Relaxed surfaces of Hf8C7 (Fm-3m)

Miller indices refer to the conventional cell with roughly a = 9.3 Å. A slab's termination, or an adsorbate's site, needn't be the most stable one. Unless it was free, the lattice is the bulk crystal's, which may come from another functional.

A (100) slab (14 C and 16 Hf atoms), relaxed in r2SCAN with the first 15 atoms held:
30
Lattice="6.5562 0 0 0 6.5562 0 0 0 22.0056" pbc="T T F"
Hf 0 0 6.232
C 1.628 1.628 6.3
C 4.929 1.628 6.3
C 1.628 4.929 6.3
C 4.929 4.929 6.3
Hf 3.278 0 6.41
Hf 0 3.278 6.41
Hf 3.278 3.278 6.363
C 3.278 0 8.62
Hf 1.676 1.676 8.62
Hf 4.881 1.676 8.62
C 0 3.278 8.62
C 3.278 3.278 8.62
Hf 1.676 4.881 8.62
Hf 4.881 4.881 8.62
Hf 0 0 10.915
Hf 3.278 0 10.904
C 1.639 1.639 10.942
C 4.917 1.639 10.942
Hf 0 3.278 10.904
Hf 3.278 3.278 10.897
C 1.639 4.917 10.942
C 4.917 4.917 10.942
Hf 1.586 1.586 13.144
Hf 4.97 1.586 13.144
Hf 1.586 4.97 13.144
Hf 4.97 4.97 13.144
C 0 0 13.206
C 3.278 0 13.306
C 0 3.278 13.306

A (100) slab (14 C and 16 Hf atoms), relaxed in r2SCAN with the first 15 atoms held:
30
Lattice="6.5562 0 0 0 6.5562 0 0 0 22.0056" pbc="T T F"
C 3.278 0 6.185
C 0 3.278 6.185
C 0 0 6.264
Hf 1.591 1.591 6.345
Hf 4.965 1.591 6.345
Hf 1.591 4.965 6.345
Hf 4.965 4.965 6.345
Hf 0 0 8.516
Hf 3.278 0 8.568
C 1.639 1.639 8.568
C 4.917 1.639 8.568
Hf 0 3.278 8.568
Hf 3.278 3.278 8.62
C 1.639 4.917 8.568
C 4.917 4.917 8.568
C 3.278 0 10.889
Hf 1.677 1.677 10.864
Hf 4.879 1.677 10.864
C 0 3.278 10.889
C 3.278 3.278 10.9
Hf 1.677 4.879 10.864
Hf 4.879 4.879 10.864
Hf 3.278 0 13.089
Hf 0 3.278 13.089
Hf 3.278 3.278 13.141
C 1.627 1.627 13.196
C 4.929 1.627 13.196
C 1.627 4.929 13.196
C 4.929 4.929 13.196
Hf 0 0 13.263

A (100) slab with CO added as an adsorbate (15 C, 16 Hf and 1 O atoms), relaxed in r2SCAN with the first 15 atoms held:
32
Lattice="6.5562 0 0 0 6.5562 0 0 0 22.0056" pbc="T T F"
Hf 0 0 6.232
C 1.628 1.628 6.3
C 4.929 1.628 6.3
C 1.628 4.929 6.3
C 4.929 4.929 6.3
Hf 3.278 0 6.41
Hf 0 3.278 6.41
Hf 3.278 3.278 6.363
C 3.278 0 8.62
Hf 1.676 1.676 8.62
Hf 4.881 1.676 8.62
C 0 3.278 8.62
C 3.278 3.278 8.62
Hf 1.676 4.881 8.62
Hf 4.881 4.881 8.62
Hf 3.274 0.001 10.904
C 1.634 1.634 10.937
C 4.918 1.628 10.923
Hf 6.552 3.279 10.915
C 1.633 4.924 10.936
C 4.918 4.93 10.922
Hf 6.535 0.001 10.983
Hf 3.302 3.279 10.952
Hf 1.591 1.612 13.147
Hf 1.591 4.946 13.146
C 6.534 0.001 13.188
Hf 4.908 1.643 13.209
C 0.073 3.279 13.213
C 3.244 3.28 13.23
Hf 4.907 4.918 13.206
C 3.289 0.001 13.275
O 4.06 3.283 14.401
